Relaxed crystal structures

WSb2O6 (Fmm2), relaxed in r2SCAN:
{"group": "Fmm2", "cell": {"a": 5.496, "b": 16.086, "c": 5.775}, "sites": [["W", "4a", 0, 0, 0], ["Sb", "8c", 0, 0.1754, 0.3872], ["O", "8b", 0.25, 0.25, 0.248], ["O", "8c", 0, 0.1137, 0.0733], ["O", "8d", 0.2474, 0, 0.8025]]}

TiWO5 (P21/c), relaxed in r2SCAN:
{"group": "P2_1/n", "cell": {"a": 12.529, "b": 4.766, "c": 5.411, "beta": 103.09}, "sites": [["W", "4e", 0.1344, 0.2452, 0.2642], ["Ti", "4e", 0.6489, 0.7457, 0.2615], ["O", "4e", 0.0004, 0.1054, 0.249], ["O", "4e", 0.1124, 0.5549, 0.4804], ["O", "4e", 0.609, 0.0499, 0.4857], ["O", "4e", 0.2968, 0.4433, 0.3605], ["O", "4e", 0.7952, 0.92, 0.3768]]}

TiSnWO6 (P21/c), relaxed in r2SCAN:
{"group": "P2_1/n", "cell": {"a": 16.923, "b": 4.763, "c": 5.469, "beta": 92.09}, "sites": [["Sn", "4e", 0.0006, 0.2373, 0.2684], ["W", "4e", 0.3306, 0.2431, 0.3435], ["Ti", "4e", 0.8274, 0.7753, 0.3306], ["O", "4e", 0.425, 0.4193, 0.4028], ["O", "4e", 0.9263, 0.9185, 0.4081], ["O", "4e", 0.3554, 0.0384, 0.0849], ["O", "4e", 0.8561, 0.5379, 0.0773], ["O", "4e", 0.2189, 0.0482, 0.343], ["O", "4e", 0.7193, 0.5676, 0.3571]]}

PbTiWO6 (P21/c), relaxed in r2SCAN:
{"group": "P2_1/n", "cell": {"a": 16.949, "b": 4.804, "c": 5.507, "beta": 91.24}, "sites": [["Pb", "4e", -0.0035, 0.2612, 0.2639], ["W", "4e", 0.3299, 0.2464, 0.337], ["Ti", "4e", 0.8267, 0.772, 0.3233], ["O", "4e", 0.4237, 0.4141, 0.3948], ["O", "4e", 0.9244, 0.9013, 0.397], ["O", "4e", 0.3558, 0.0458, 0.0775], ["O", "4e", 0.8559, 0.5364, 0.0685], ["O", "4e", 0.2191, 0.0492, 0.344], ["O", "4e", 0.719, 0.5651, 0.3604]]}

PbTi2SnW2O12 (Pc), relaxed in r2SCAN:
{"group": "Pn", "cell": {"a": 16.952, "b": 4.781, "c": 5.483, "beta": 91.74}, "sites": [["Sn", "2a", 0.0017, 0.9712, 0.2716], ["Pb", "2a", 0.0033, 0.4673, 0.7393], ["W", "2a", 0.3315, 0.9945, 0.3441], ["W", "2a", 0.6711, 0.5065, 0.6616], ["Ti", "2a", 0.8275, 0.5249, 0.3294], ["Ti", "2a", 0.173, 0.9748, 0.6734], ["O", "2a", 0.4243, 0.167, 0.4012], ["O", "2a", 0.5757, 0.3355, 0.6038], ["O", "2a", 0.9254, 0.6625, 0.3978], ["O", "2a", 0.0747, 0.8392, 0.5921], ["O", "2a", 0.3559, 0.7898, 0.0834], ["O", "2a", 0.6451, 0.7091, 0.9191], ["O", "2a", 0.8553, 0.2898, 0.0719], ["O", "2a", 0.143, 0.2135, 0.9239], ["O", "2a", 0.2184, 0.7969, 0.3425], ["O", "2a", 0.7804, 0.7021, 0.6549], ["O", "2a", 0.7191, 0.3171, 0.3582], ["O", "2a", 0.2807, 0.1818, 0.641]]}

PbTi2SnW2O12 (C2), relaxed in r2SCAN:
{"group": "C2", "cell": {"a": 16.948, "b": 4.784, "c": 5.472, "beta": 91.81}, "sites": [["Sn", "2a", 0, 0.2322, 0], ["Pb", "2b", 0, 0.7289, 0.5], ["W", "4c", 0.3295, 0.2385, 0.0949], ["Ti", "4c", 0.3283, 0.719, 0.5846], ["O", "4c", 0.4241, 0.4198, 0.1454], ["O", "4c", 0.4254, 0.5894, 0.6604], ["O", "4c", 0.3538, 0.0447, 0.8307], ["O", "4c", 0.3581, 0.9633, 0.3244], ["O", "4c", 0.2196, 0.0518, 0.0951], ["O", "4c", 0.2183, 0.9338, 0.608]]}

PbTi2GeW2O12 (Pc), relaxed in r2SCAN:
{"group": "Pn", "cell": {"a": 16.782, "b": 4.768, "c": 5.457, "beta": 90.98}, "sites": [["Ge", "2a", 0.009, 0.9263, 0.3039], ["Pb", "2a", 0.0028, 0.4469, 0.755], ["W", "2a", 0.3327, 0.9945, 0.3442], ["W", "2a", 0.6708, 0.5119, 0.6664], ["Ti", "2a", 0.8313, 0.5239, 0.3294], ["Ti", "2a", 0.1735, 0.9709, 0.6776], ["O", "2a", 0.4244, 0.1687, 0.3889], ["O", "2a", 0.5731, 0.3405, 0.6149], ["O", "2a", 0.9311, 0.6621, 0.3906], ["O", "2a", 0.0729, 0.8311, 0.5897], ["O", "2a", 0.3566, 0.7823, 0.0806], ["O", "2a", 0.6451, 0.7136, 0.9258], ["O", "2a", 0.8568, 0.2999, 0.0669], ["O", "2a", 0.1412, 0.208, 0.9267], ["O", "2a", 0.2175, 0.7915, 0.3437], ["O", "2a", 0.7801, 0.7075, 0.6529], ["O", "2a", 0.7187, 0.3234, 0.358], ["O", "2a", 0.2814, 0.1727, 0.6423]]}

PbTi2SnW2O12 (P1), relaxed in r2SCAN:
{"group": "P1", "cell": {"a": 8.791, "b": 4.79, "c": 5.496, "alpha": 88.74, "beta": 92.09, "gamma": 105.77}, "sites": [["Sn", "1a", -0.0007, 0.2216, 0.2326], ["Pb", "1a", -0.0085, 0.7164, 0.7618], ["W", "1a", 0.6568, 0.5752, 0.3317], ["W", "1a", 0.3398, 0.4198, 0.6683], ["Ti", "1a", 0.6557, 0.0571, 0.8296], ["Ti", "1a", 0.3422, 0.9372, 0.1706], ["O", "1a", 0.8479, 0.8408, 0.398], ["O", "1a", 0.1526, 0.1603, 0.5975], ["O", "1a", 0.851, 0.0177, 0.9082], ["O", "1a", 0.1486, 0.9865, 0.1051], ["O", "1a", 0.7093, 0.3977, 0.0812], ["O", "1a", 0.2879, 0.6034, 0.9188], ["O", "1a", 0.7154, 0.325, 0.5788], ["O", "1a", 0.2893, 0.6807, 0.4267], ["O", "1a", 0.4404, 0.2848, 0.3568], ["O", "1a", 0.5623, 0.7166, 0.6466], ["O", "1a", 0.4371, 0.1688, 0.8479], ["O", "1a", 0.563, 0.8309, 0.1547]]}

Pb2Ti3SnW3O18 (P-1), relaxed in r2SCAN:
{"group": "P-1", "cell": {"a": 8.792, "b": 4.797, "c": 16.517, "alpha": 88.75, "beta": 91.92, "gamma": 105.9}, "sites": [["Sn", "2i", 0.0014, 0.2271, 0.7442], ["Pb", "2i", 0.0084, 0.2695, 0.0816], ["Pb", "2i", 0.0071, 0.2734, 0.4109], ["W", "2i", 0.659, 0.5777, 0.1101], ["W", "2i", 0.6583, 0.5788, 0.4432], ["W", "2i", 0.6568, 0.5764, 0.7766], ["Ti", "2i", 0.6573, 0.0624, 0.2754], ["Ti", "2i", 0.6561, 0.0603, 0.6093], ["Ti", "2i", 0.657, 0.0591, 0.9431], ["O", "2i", 0.8473, 0.8353, 0.1354], ["O", "2i", 0.846, 0.8378, 0.4659], ["O", "2i", 0.8478, 0.8448, 0.7979], ["O", "2i", 0.8517, 0.0122, 0.2984], ["O", "2i", 0.8512, 0.0218, 0.6357], ["O", "2i", 0.8495, 0.0212, 0.9653], ["O", "2i", 0.7133, 0.401, 0.0264], ["O", "2i", 0.711, 0.3932, 0.3606], ["O", "2i", 0.7089, 0.4009, 0.6926], ["O", "2i", 0.7116, 0.3157, 0.1906], ["O", "2i", 0.7141, 0.3219, 0.5253], ["O", "2i", 0.7137, 0.3286, 0.8582], ["O", "2i", 0.4396, 0.2827, 0.1184], ["O", "2i", 0.4385, 0.2831, 0.4522], ["O", "2i", 0.4394, 0.2869, 0.7849], ["O", "2i", 0.4379, 0.1673, 0.282], ["O", "2i", 0.4374, 0.1716, 0.6158], ["O", "2i", 0.4357, 0.1694, 0.9491]]}

CdTi3Sn2W3O18 (P-1), relaxed in r2SCAN:
{"group": "P-1", "cell": {"a": 8.756, "b": 4.755, "c": 16.554, "alpha": 88.56, "beta": 93.68, "gamma": 106.64}, "sites": [["Cd", "2i", 0.0208, 0.2679, 0.7444], ["Sn", "2i", 0.005, 0.2322, 0.0802], ["Sn", "2i", 0.0072, 0.2265, 0.408], ["W", "2i", 0.6586, 0.5782, 0.1127], ["W", "2i", 0.6592, 0.5786, 0.4453], ["W", "2i", 0.6622, 0.587, 0.7786], ["Ti", "2i", 0.657, 0.0633, 0.2784], ["Ti", "2i", 0.6587, 0.0648, 0.6117], ["Ti", "2i", 0.6587, 0.0695, 0.945], ["O", "2i", 0.8522, 0.8471, 0.1352], ["O", "2i", 0.8492, 0.8562, 0.4703], ["O", "2i", 0.8452, 0.867, 0.8054], ["O", "2i", 0.8452, 0.0062, 0.3068], ["O", "2i", 0.8582, 0.033, 0.6374], ["O", "2i", 0.8515, 0.0077, 0.9695], ["O", "2i", 0.7113, 0.3875, 0.0325], ["O", "2i", 0.7129, 0.3981, 0.3644], ["O", "2i", 0.7246, 0.4038, 0.7003], ["O", "2i", 0.7363, 0.3542, 0.2016], ["O", "2i", 0.7134, 0.3328, 0.5285], ["O", "2i", 0.7153, 0.3448, 0.8654], ["O", "2i", 0.4485, 0.2685, 0.1214], ["O", "2i", 0.4373, 0.2771, 0.4511], ["O", "2i", 0.4404, 0.2783, 0.7867], ["O", "2i", 0.4379, 0.1726, 0.2837], ["O", "2i", 0.4427, 0.176, 0.6162], ["O", "2i", 0.4356, 0.1759, 0.9496]]}

TiSnWO6 (Pna21), relaxed in r2SCANh:
{"group": "Pna2_1", "cell": {"a": 10.571, "b": 5.636, "c": 7.918}, "sites": [["Sn", "4a", 0.032, 0.5072, 0.28], ["W", "4a", 0.1475, 0.0433, 0.9732], ["Ti", "4a", 0.1403, 0.043, 0.4882], ["O", "4a", 0.979, 0.2165, -0.0335], ["O", "4a", 0.9725, 0.2111, 0.4359], ["O", "4a", 0.2156, 0.3457, -0.0394], ["O", "4a", 0.2066, 0.3678, 0.4264], ["O", "4a", 0.148, 1.0158, 0.1931], ["O", "4a", 0.1398, 0.0796, 0.7036]]}

Pb3Ti4SnW4O24 (P1), relaxed in r2SCAN:
{"group": "P1", "cell": {"a": 8.794, "b": 4.801, "c": 11.021, "alpha": 88.79, "beta": 91.82, "gamma": 105.94}, "sites": [["Sn", "1a", 0.0006, 0.2256, 0.1164], ["Pb", "1a", 0.0072, 0.2609, 0.62], ["Pb", "1a", 0.9913, 0.7283, 0.3766], ["Pb", "1a", 0.9915, 0.7238, 0.885], ["W", "1a", 0.6563, 0.5762, 0.1647], ["W", "1a", 0.6572, 0.5769, 0.6647], ["W", "1a", 0.3411, 0.4213, 0.3354], ["W", "1a", 0.3418, 0.421, 0.8362], ["Ti", "1a", 0.6568, 0.0596, 0.4137], ["Ti", "1a", 0.6561, 0.0603, 0.9136], ["Ti", "1a", 0.3424, 0.9364, 0.0874], ["Ti", "1a", 0.3427, 0.9379, 0.5864], ["O", "1a", 0.8478, 0.8433, 0.1973], ["O", "1a", 0.8455, 0.8348, 0.7006], ["O", "1a", 0.153, 0.164, 0.2977], ["O", "1a", 0.1542, 0.1597, 0.8033], ["O", "1a", 0.8497, 0.0203, 0.4476], ["O", "1a", 0.8515, 0.022, 0.9542], ["O", "1a", 0.1483, 0.9864, 0.0537], ["O", "1a", 0.1504, 0.9763, 0.5519], ["O", "1a", 0.7091, 0.401, 0.039], ["O", "1a", 0.7118, 0.3974, 0.5403], ["O", "1a", 0.2869, 0.5977, 0.4611], ["O", "1a", 0.2894, 0.6056, 0.9606], ["O", "1a", 0.714, 0.3281, 0.2875], ["O", "1a", 0.7148, 0.3198, 0.7878], ["O", "1a", 0.2889, 0.6838, 0.2149], ["O", "1a", 0.287, 0.6748, 0.7136], ["O", "1a", 0.4399, 0.2864, 0.1779], ["O", "1a", 0.4399, 0.2827, 0.6793], ["O", "1a", 0.5607, 0.7168, 0.3227], ["O", "1a", 0.5621, 0.7159, 0.8227], ["O", "1a", 0.436, 0.169, 0.4239], ["O", "1a", 0.4381, 0.1707, 0.9244], ["O", "1a", 0.5626, 0.8322, 0.0777], ["O", "1a", 0.5636, 0.8285, 0.5761]]}
